Relaxed point defects in AgB3O5 (Pna21)

Each is one defect in a periodic cell, named by the atoms that it adds and removes. Nearby atoms may have rearranged, and its site needn't be the most stable one. Unless it was free, the lattice is the bulk crystal's, which may come from another functional.

B in place of one O atom (Ag12B37O59, charge +5), loosely relaxed in r2SCAN:
108
Lattice="0 -8.3162 -3.8739 -10.3509 0 0 0 8.3162 -7.7477" pbc="T T T"
O -5.92 0.107 -10.723
O -3.74 1.218 -10.725
O -8.21 -0.932 -10.479
B -4.837 0.846 -9.93
B -7.072 -0.306 -9.781
Ag -0.807 -0.707 -9.664
O -0.451 1.981 -9.582
O -5.452 2.04 -9.389
B -2.382 4.469 -9.391
O -7.575 0.967 -9.204
O -1.173 5.381 -9.071
B -6.755 2.019 -8.997
B -1.74 2.042 -9.008
O -1.412 -2.91 -8.888
O -2.463 3.222 -8.943
O -6.552 -1.2 -8.819
O -4.402 -0.08 -8.781
O -2.123 0.883 -8.496
O -7.097 3.218 -8.372
B -0.281 -3.307 -8.132
B -5.465 -0.845 -8.008
B -5.494 7.523 -7.993
O -9.687 6.124 -7.885
B -3.267 0.309 -7.821
Ag -9.395 0.678 -7.755
B -0.324 5.221 -7.848
O -9.988 -2.149 -7.573
O -4.819 -2.063 -7.486
B -7.992 3.724 -7.482
O -7.933 -3.319 -7.385
Ag -4.574 3.364 -7.439
O -4.869 6.33 -7.45
O -2.755 -0.949 -7.254
O -2.712 7.361 -7.298
B -8.639 -2.176 -7.203
B -8.46 6.182 -7.152
B -3.497 -2.065 -7.105
O -0.645 4.191 -7.099
O -7.742 5.038 -7.098
B -3.566 6.328 -7.07
O -0.767 -4.276 -6.993
O -9.008 2.956 -7.047
O -5.902 0.019 -6.841
O -3.785 1.199 -6.848
O -3.022 -3.259 -6.635
O -8.203 -1.02 -6.632
B -10.209 -5.263 -6.518
O -3.18 5.095 -6.548
B -10.103 3.374 -6.219
Ag -0.823 -0.572 -6.061
B -1.903 -3.806 -5.987
B -4.86 0.794 -6.041
B -7.086 -0.397 -5.947
Ag -6.011 -3.361 -5.84
O -0.466 2.197 -5.76
O -0.394 -6.209 -5.656
O -5.482 -6.26 -5.558
B -2.29 4.571 -5.64
O -5.508 1.976 -5.486
Ag -5.845 4.928 -5.485
O -7.614 0.89 -5.438
O -2.533 3.256 -5.264
B -6.812 -6.217 -5.195
B -1.721 -6.151 -5.166
O -2.362 -4.966 -5.231
B -6.853 1.996 -5.234
B -1.749 2.129 -5.244
O -1.18 -2.826 -5.14
O -9.633 4.232 -5.07
O -9.329 -3.889 -4.995
O -6.571 -1.242 -4.918
O -4.401 -0.112 -4.898
O -7.348 3.216 -4.872
O -7.212 -5.012 -4.663
B -10.321 -3.079 -4.665
O -2.098 0.92 -4.692
O -2.104 -7.338 -4.636
Ag -9.486 0.664 -4.226
Ag -9.469 -7.787 -4.072
B -5.488 -0.846 -4.118
B -8.427 3.788 -4.144
B -3.227 -7.968 -3.97
B -8.339 -4.464 -4.006
B -3.237 0.314 -4.002
Ag -4.465 -4.909 -3.878
Ag -4.465 3.339 -3.667
O -4.863 -2.028 -3.521
O -2.722 -0.993 -3.392
O -10.073 -2.273 -3.323
O -8.983 -5.489 -3.156
O -9.028 2.823 -3.239
O -7.899 -3.306 -3.146
B -3.576 -2 -3.117
O -0.706 -4.359 -3.034
B -8.495 -2.135 -3.034
O -5.92 0.091 -2.984
O -3.736 1.184 -2.998
B -10.219 -5.45 -2.677
O -8.238 -0.886 -2.725
B -0.491 -3.136 -2.553
O -3.242 -3.191 -2.41
Ag -0.828 -0.249 -2.283
B -4.842 0.843 -2.192
B -7.071 -0.255 -2.046
Ag -5.852 -3.408 -1.761
O -7.594 1.005 -1.503
O -6.588 -1.16 -1.061
O -4.409 -0.047 -1.031

B in place of one O atom (Ag12B37O59, charge -1), relaxed in r2SCAN:
108
Lattice="0 -8.3162 -3.8739 -10.3509 0 0 0 8.3162 -7.7477" pbc="T T T"
O -5.905 0.028 -10.698
O -3.786 1.216 -10.722
O -8.211 -0.967 -10.476
B -10.076 3.242 -9.996
B -4.872 0.82 -9.926
B -7.105 -0.364 -9.783
Ag -0.752 -0.704 -9.732
O -5.533 2.006 -9.391
O -0.367 2.075 -9.408
O -7.621 0.893 -9.204
O -2.438 3.227 -9.18
B -6.875 2.013 -9.066
B -1.699 2.095 -9.035
O -1.355 -2.908 -8.885
O -9.605 4.185 -8.851
O -1.352 5.387 -8.889
O -6.553 -1.24 -8.799
O -4.418 -0.085 -8.767
O -7.313 3.22 -8.606
O -2.125 0.905 -8.518
B -0.29 -3.301 -8.057
B -0.282 4.998 -8.074
B -5.475 -0.852 -7.99
B -5.454 7.475 -8.011
B -8.428 3.8 -7.908
B -3.237 0.32 -7.821
Ag -4.408 3.436 -7.763
Ag -9.603 0.694 -7.682
O -9.993 -2.122 -7.487
O -9.972 6.173 -7.523
O -4.796 6.274 -7.497
O -4.835 -2.035 -7.443
O -7.918 -3.237 -7.27
O -7.906 5.054 -7.326
O -2.738 -0.939 -7.232
O -2.728 7.393 -7.249
B -8.662 -2.118 -7.113
B -3.487 -2.061 -7.134
B -8.645 6.178 -7.147
B -3.465 6.268 -7.134
O -0.764 -4.25 -6.95
O -3.808 1.222 -6.879
O -8.976 2.923 -6.927
O -0.745 4.09 -6.902
O -5.933 0.053 -6.833
O -3.067 -3.296 -6.745
O -3.036 5.062 -6.662
O -8.216 -0.933 -6.599
B -10.078 -5.049 -6.15
B -4.878 0.844 -6.061
B -10.05 3.319 -6.111
B -1.983 -3.911 -6.029
B -1.915 4.498 -5.957
B -7.12 -0.318 -5.9
Ag -5.971 -3.341 -5.751
Ag -5.976 4.923 -5.832
O -0.406 -6.193 -5.607
Ag -0.751 -0.819 -5.635
O -5.425 -6.169 -5.536
O -2.514 -5.16 -5.481
O -5.529 2.046 -5.542
O -0.344 2.138 -5.544
O -7.63 0.974 -5.391
O -2.422 3.25 -5.36
B -1.726 -6.242 -5.246
B -6.868 2.078 -5.212
B -1.687 2.121 -5.198
B -6.739 -6.178 -5.098
O -9.642 -4.19 -4.987
O -1.479 -3.078 -5.016
O -9.578 4.246 -4.97
O -6.595 -1.148 -4.861
O -4.432 -0.047 -4.902
O -7.255 -4.985 -4.699
O -2.144 0.932 -4.726
O -7.288 3.277 -4.72
O -2.118 -7.396 -4.645
B -0.387 -3.468 -4.224
B -5.484 -0.771 -4.072
B -3.223 -7.973 -3.962
Ag -9.535 -7.614 -3.983
B -8.454 -4.536 -4.023
B -3.216 0.341 -3.981
B -8.416 3.835 -4.009
Ag -9.523 0.747 -3.941
Ag -4.412 3.407 -3.898
Ag -4.305 -4.885 -3.817
O -10.138 -2.298 -3.733
O -4.833 -1.973 -3.535
O -8.035 -3.294 -3.413
O -2.712 -0.926 -3.408
B -8.837 -2.205 -3.316
B -3.484 -2.022 -3.222
O -8.999 -5.46 -3.07
O -8.967 2.923 -3.071
O -0.81 -4.335 -3.026
O -3.741 1.226 -3.006
O -5.895 0.17 -2.943
B -8.475 -0.7 -2.778
O -3.066 -3.241 -2.744
B -4.827 0.901 -2.183
B -1.937 -3.84 -2.06
Ag -0.507 -0.662 -2.098
Ag -6.095 -3.372 -1.985
B -7.099 -0.214 -1.965
O -7.42 1 -1.185
O -6.524 -1.21 -1.076
O -4.409 -0.027 -1.022

B in place of one O atom (Ag12B37O59, charge +2, atomic moments summing to 0.6 μB), loosely relaxed in r2SCAN:
108
Lattice="0 -8.3162 -3.8739 -10.3509 0 0 0 8.3162 -7.7477" pbc="T T T"
O -5.883 0.047 -10.763
O -3.753 1.21 -10.814
O -8.126 -0.94 -10.545
B -4.825 0.843 -10
Ag -0.921 -0.728 -9.824
B -7.033 -0.348 -9.831
O -5.469 2.045 -9.458
O -7.543 0.924 -9.224
O -2.542 3.411 -9.157
B -6.743 1.97 -8.989
O -0.368 2.611 -8.976
B -1.84 2.318 -8.865
O -6.501 -1.213 -8.841
O -4.382 -0.024 -8.812
O -2.144 1.096 -8.485
B -0.044 5.286 -8.518
O -7.085 3.115 -8.251
Ag -9.589 0.433 -8.136
O -9.565 6.307 -8.148
B -5.471 7.432 -8.051
B -0.292 -3.295 -8.042
B -5.436 -0.808 -8.023
B -10.319 3.715 -7.956
B -3.247 0.39 -7.843
Ag -4.487 3.436 -7.606
O -9.974 -2.154 -7.494
O -4.783 -1.988 -7.474
B -7.989 3.755 -7.496
O -4.829 6.236 -7.512
O -2.749 7.357 -7.363
O -7.881 -3.252 -7.322
O -2.697 -0.867 -7.311
B -8.43 6.255 -7.33
B -8.635 -2.131 -7.16
B -3.442 -1.992 -7.15
O -7.784 5.044 -7.155
B -3.497 6.246 -7.166
O -9.188 3.076 -7.135
O -0.732 -4.231 -6.925
O -5.926 0.094 -6.893
O -3.811 1.25 -6.868
O -0.845 3.829 -6.799
O -3.002 -3.202 -6.7
O -8.215 -0.927 -6.687
O -3.051 5.049 -6.646
B -10.047 -5.043 -6.156
B -4.888 0.851 -6.069
B -1.911 -3.802 -5.997
B -7.121 -0.327 -5.988
Ag -0.749 -0.649 -5.891
B -10.143 3.269 -5.9
B -2.019 4.466 -5.862
Ag -6.009 -3.418 -5.77
O -0.369 -6.201 -5.612
O -5.591 -6.319 -5.536
O -5.524 2.039 -5.509
Ag -5.78 4.925 -5.524
O -2.43 -5.048 -5.405
O -7.636 0.952 -5.445
O -0.33 2.083 -5.367
B -1.713 -6.193 -5.262
B -6.919 -6.336 -5.154
B -6.862 2.039 -5.226
O -2.462 3.227 -5.229
O -1.335 -2.898 -5.054
B -1.714 2.097 -5.08
O -9.582 -4.134 -4.951
O -6.599 -1.208 -4.998
O -9.593 4.222 -4.972
O -1.348 5.385 -5.029
O -4.457 -0.069 -4.942
O -7.36 3.258 -4.846
O -2.162 0.897 -4.666
O -7.346 -5.153 -4.616
B -0.248 -3.269 -4.301
B -5.521 -0.845 -4.18
B -3.251 -7.994 -4.063
Ag -4.373 -4.935 -3.962
B -8.434 -4.511 -3.987
B -3.297 0.329 -3.996
B -8.39 3.818 -4.017
Ag -9.428 0.688 -3.912
Ag -9.695 -7.653 -3.797
O -4.872 -2.047 -3.671
Ag -4.361 3.4 -3.681
O -9.98 -2.172 -3.642
O -7.922 -3.292 -3.353
O -2.797 -0.922 -3.421
B -8.649 -2.145 -3.269
B -3.542 -2.032 -3.315
O -0.86 -4.314 -3.101
O -8.938 2.923 -3.066
O -5.974 0.041 -3.003
O -3.858 1.217 -3.033
O -9.052 -5.35 -2.92
O -3.087 -3.229 -2.845
O -8.225 -0.95 -2.795
B -10.295 -5.155 -2.515
Ag -0.802 -0.519 -2.156
B -4.932 0.819 -2.224
B -1.994 -3.738 -2.129
B -7.136 -0.37 -2.059
Ag -5.886 -3.452 -2
O -7.664 0.861 -1.439
O -1.252 -2.757 -1.346
O -6.58 -1.28 -1.094
O -4.449 -0.096 -1.092
O -2.176 0.935 -0.913

B in place of one O atom (Ag12B37O59, charge +4, atomic moments summing to 0.6 μB), loosely relaxed in r2SCAN:
108
Lattice="0 -8.3162 -3.8739 -10.3509 0 0 0 8.3162 -7.7477" pbc="T T T"
O -5.927 0.131 -10.722
O -3.744 1.229 -10.727
O -8.22 -0.867 -10.456
B -4.842 0.867 -9.93
B -7.077 -0.269 -9.774
Ag -0.792 -0.701 -9.605
O -0.448 1.928 -9.579
O -5.456 2.071 -9.382
O -7.573 1.007 -9.183
B -1.751 2.024 -9.023
B -6.762 2.066 -8.992
O -2.435 3.211 -9.041
O -1.144 5.445 -9.014
O -1.428 -2.896 -8.837
O -6.563 -1.175 -8.818
O -4.414 -0.062 -8.78
O -2.132 0.878 -8.475
O -7.125 3.276 -8.394
B -0.311 -3.297 -8.079
B -5.472 -0.837 -8.011
B -5.485 7.519 -7.986
B -3.279 0.31 -7.809
B -0.472 5.251 -7.753
Ag -9.398 0.722 -7.713
O -9.992 -2.14 -7.526
O -4.839 -2.062 -7.504
Ag -4.464 3.395 -7.534
B -8.048 3.809 -7.54
O -9.892 6.19 -7.507
O -7.925 -3.287 -7.378
O -4.864 6.338 -7.42
O -2.711 7.374 -7.291
B -8.642 -2.154 -7.182
O -2.779 -0.946 -7.23
B -3.517 -2.069 -7.115
O -9.084 3.063 -7.108
O -7.801 5.114 -7.148
B -3.545 6.325 -7.077
O -0.812 4.196 -6.968
B -8.565 6.23 -7.036
O -0.775 -4.248 -6.943
O -5.912 0.033 -6.84
O -3.801 1.214 -6.849
O -3.062 -3.267 -6.638
O -8.206 -0.999 -6.609
O -3.143 5.102 -6.577
B -10.104 -5.085 -6.279
B -10.126 3.391 -6.18
B -1.934 -3.819 -5.991
Ag -0.817 -0.587 -6.018
B -4.872 0.811 -6.041
Ag -5.998 -3.406 -5.853
B -7.079 -0.391 -5.931
B -2.145 4.548 -5.774
O -0.424 2.179 -5.733
O -5.513 -6.292 -5.588
O -0.354 -6.174 -5.574
Ag -5.842 4.924 -5.557
O -5.521 1.993 -5.482
O -7.617 0.889 -5.398
B -6.85 -6.281 -5.26
O -2.384 -5 -5.257
O -2.486 3.256 -5.299
B -1.694 -6.158 -5.162
B -6.866 2.008 -5.221
B -1.722 2.128 -5.238
O -1.278 -2.835 -5.088
O -9.523 -4.015 -5.043
O -9.651 4.242 -5.037
O -6.542 -1.259 -4.937
O -4.395 -0.104 -4.913
O -7.375 3.228 -4.872
O -7.302 -5.086 -4.766
O -2.092 0.922 -4.7
O -2.1 -7.346 -4.64
B -0.084 -3.096 -4.599
Ag -9.502 -7.779 -4.111
B -8.372 -4.518 -4.061
B -5.45 -0.882 -4.139
Ag -9.479 0.717 -4.089
B -8.437 3.804 -4.11
B -3.223 -7.969 -3.965
B -3.226 0.306 -4.011
Ag -4.484 -4.931 -3.914
Ag -4.413 3.338 -3.743
O -4.799 -2.076 -3.588
O -7.857 -3.319 -3.383
O -10.017 -2.319 -3.395
O -2.699 -0.99 -3.445
O -9.033 -5.461 -3.152
B -8.505 -2.18 -3.164
B -3.477 -2.079 -3.246
O -9.014 2.884 -3.168
O -5.894 0.025 -2.989
O -3.737 1.166 -3.001
O -0.771 -4.322 -2.873
O -8.204 -0.963 -2.753
O -3.062 -3.293 -2.691
B -10.246 -5.44 -2.614
B -0.081 -3.184 -2.246
Ag -0.864 -0.343 -2.241
B -4.843 0.815 -2.204
B -7.06 -0.327 -2.066
B -2.1 -3.976 -2.008
Ag -5.822 -3.376 -1.827
O -7.613 0.931 -1.554
O -6.569 -1.19 -1.053
O -4.407 -0.045 -1.025
